Relaxed point defects in Zr6SiGe (P-4)

Each is one defect in a periodic cell, named by the atoms that it adds and removes. Nearby atoms may have rearranged, and its site needn't be the most stable one. Unless it was free, the lattice is the bulk crystal's, which may come from another functional.

One Zr vacancy (Ge8Si8Zr47, net moment 1.4 μB), relaxed in r2SCAN:
63
Lattice="0 0 10.9225 11.0655 0 0 0 11.0655 0" pbc="T T T"
Zr 3.116 1.964 0.043
Zr 7.934 9.126 0.075
Zr 6.474 1.24 0.226
Zr 4.621 9.916 0.168
Si 0.431 2.264 1.172
Zr 7.082 5.143 1.234
Zr 3.993 5.833 1.212
Si 10.586 8.838 1.171
Ge 5.043 3.251 1.546
Zr 1.516 10.774 1.512
Zr 9.481 0.337 1.557
Ge 6.003 7.772 1.565
Zr 10.187 4.351 2.531
Zr 0.904 6.737 2.535
Zr 2.355 3.536 2.677
Zr 8.695 7.535 2.681
Zr 3.526 8.68 2.777
Zr 4.24 0.871 2.898
Zr 6.685 10.116 2.977
Zr 0.334 1.508 3.948
Ge 7.807 5.089 3.899
Ge 3.284 5.957 3.901
Zr 10.753 9.545 3.949
Zr 5.293 3.912 4.196
Zr 5.832 7.068 4.248
Si 8.8 0.466 4.304
Si 2.257 10.575 4.304
Zr 9.076 3.105 5.318
Zr 1.171 4.61 5.307
Zr 9.901 6.457 5.312
Zr 1.992 7.937 5.416
Zr 3.131 1.971 5.491
Zr 7.946 9.082 5.499
Zr 4.63 9.89 5.6
Zr 6.456 1.118 5.689
Si 0.447 2.272 6.612
Si 10.61 8.813 6.629
Zr 7.087 5.22 6.663
Zr 4 5.821 6.671
Zr 9.531 0.32 6.977
Ge 5.069 3.256 7.015
Ge 6.001 7.802 7.03
Zr 1.527 10.774 6.979
Zr 10.148 4.331 7.992
Zr 0.908 6.747 7.99
Zr 2.358 3.544 8.131
Zr 8.699 7.553 8.138
Zr 7.538 2.379 8.243
Zr 3.53 8.701 8.238
Zr 4.352 0.903 8.41
Zr 6.746 10.18 8.395
Zr 0.303 1.532 9.4
Ge 7.792 5.101 9.354
Ge 3.26 5.999 9.358
Zr 10.755 9.558 9.416
Zr 5.222 3.982 9.705
Zr 5.844 7.092 9.716
Si 8.794 0.489 9.79
Si 2.264 10.596 9.762
Zr 9.179 3.184 10.796
Zr 1.159 4.619 10.776
Zr 9.884 6.485 10.762
Zr 1.965 7.95 10.88

One Ge vacancy (Ge7Si8Zr48), relaxed in r2SCAN:
63
Lattice="0 0 10.9225 11.0655 0 0 0 11.0655 0" pbc="T T T"
Zr 7.955 9.073 0.044
Zr 6.451 1.183 0.137
Zr 3.115 1.997 0.054
Zr 4.62 9.879 0.157
Si 0.461 2.266 1.165
Zr 7.119 5.208 1.196
Zr 3.999 5.84 1.226
Si 10.588 8.789 1.177
Zr 9.541 0.292 1.514
Zr 1.529 10.764 1.526
Ge 5.079 3.272 1.572
Ge 6.017 7.785 1.575
Zr 10.135 4.33 2.527
Zr 0.894 6.711 2.535
Zr 7.506 2.303 2.748
Zr 2.366 3.543 2.695
Zr 8.69 7.505 2.736
Zr 3.557 8.707 2.794
Zr 4.344 0.909 2.94
Zr 6.742 10.145 2.939
Zr 0.302 1.516 3.937
Ge 3.255 6 3.903
Zr 10.767 9.537 3.947
Zr 5.261 4.014 4.248
Si 8.81 0.447 4.295
Zr 5.834 7.063 4.268
Si 2.271 10.607 4.308
Zr 9.062 3.141 5.308
Zr 1.167 4.635 5.316
Zr 9.919 6.463 5.335
Zr 1.997 7.96 5.426
Zr 3.12 1.998 5.5
Zr 7.965 9.049 5.498
Zr 6.442 1.227 5.558
Zr 4.626 9.892 5.614
Si 0.443 2.269 6.607
Zr 7.081 5.247 6.63
Si 10.617 8.814 6.631
Zr 4.002 5.843 6.677
Zr 9.538 0.314 6.965
Ge 5.06 3.266 7.035
Ge 6.002 7.82 7.043
Zr 1.527 10.78 6.985
Zr 10.129 4.337 7.904
Zr 0.911 6.739 7.991
Zr 2.35 3.55 8.136
Zr 8.711 7.525 8.133
Zr 7.527 2.361 8.212
Zr 3.545 8.711 8.249
Zr 4.326 0.913 8.405
Zr 6.731 10.17 8.407
Ge 7.806 5.061 9.327
Zr 0.299 1.533 9.404
Ge 3.266 6 9.366
Zr 10.764 9.538 9.414
Zr 5.236 3.994 9.715
Zr 5.854 7.069 9.725
Si 8.804 0.469 9.754
Si 2.262 10.606 9.771
Zr 1.184 4.624 10.797
Zr 9.878 6.446 10.78
Zr 9.093 3.122 10.878
Zr 1.978 7.944 10.893

One Si vacancy (Ge8Si7Zr48), relaxed in r2SCAN:
63
Lattice="0 0 10.9225 11.0655 0 0 0 11.0655 0" pbc="T T T"
Zr 3.126 1.976 0.049
Zr 7.947 9.083 0.055
Zr 4.605 9.884 0.146
Zr 6.484 1.169 0.236
Si 10.608 8.786 1.146
Si 0.466 2.258 1.158
Zr 7.08 5.211 1.227
Zr 3.986 5.83 1.204
Zr 9.548 0.269 1.523
Zr 1.517 10.769 1.512
Ge 5.085 3.257 1.578
Ge 5.987 7.791 1.555
Zr 0.896 6.725 2.525
Zr 10.178 4.292 2.581
Zr 2.361 3.524 2.689
Zr 8.69 7.562 2.691
Zr 3.525 8.694 2.772
Zr 4.345 0.889 2.931
Zr 7.559 2.354 2.87
Zr 6.685 10.146 2.897
Zr 0.273 1.505 3.943
Ge 7.8 5.083 3.903
Ge 3.258 5.997 3.889
Zr 10.797 9.538 3.916
Zr 5.85 7.086 4.247
Zr 5.224 3.992 4.254
Si 2.269 10.604 4.292
Zr 1.166 4.605 5.307
Zr 9.881 6.473 5.315
Zr 1.97 7.946 5.406
Zr 3.113 1.972 5.494
Zr 9.11 3.178 5.45
Zr 7.969 9.113 5.452
Zr 6.467 1.184 5.619
Zr 4.627 9.918 5.605
Si 0.447 2.248 6.617
Si 10.589 8.829 6.612
Zr 7.075 5.228 6.677
Zr 3.99 5.846 6.666
Zr 9.504 0.309 7.033
Ge 5.063 3.257 7.025
Ge 6.021 7.822 7.013
Zr 1.516 10.768 6.967
Zr 10.164 4.33 7.994
Zr 0.899 6.745 7.974
Zr 2.364 3.525 8.134
Zr 8.698 7.538 8.14
Zr 7.515 2.356 8.244
Zr 3.545 8.71 8.227
Zr 4.325 0.896 8.381
Zr 6.737 10.166 8.397
Ge 3.26 6 9.345
Zr 0.29 1.525 9.406
Ge 7.807 5.057 9.364
Zr 10.761 9.545 9.395
Zr 5.223 3.986 9.712
Zr 5.847 7.077 9.7
Si 8.803 0.464 9.787
Si 2.258 10.604 9.752
Zr 1.181 4.605 10.767
Zr 9.893 6.445 10.761
Zr 9.079 3.111 10.912
Zr 1.975 7.941 10.87
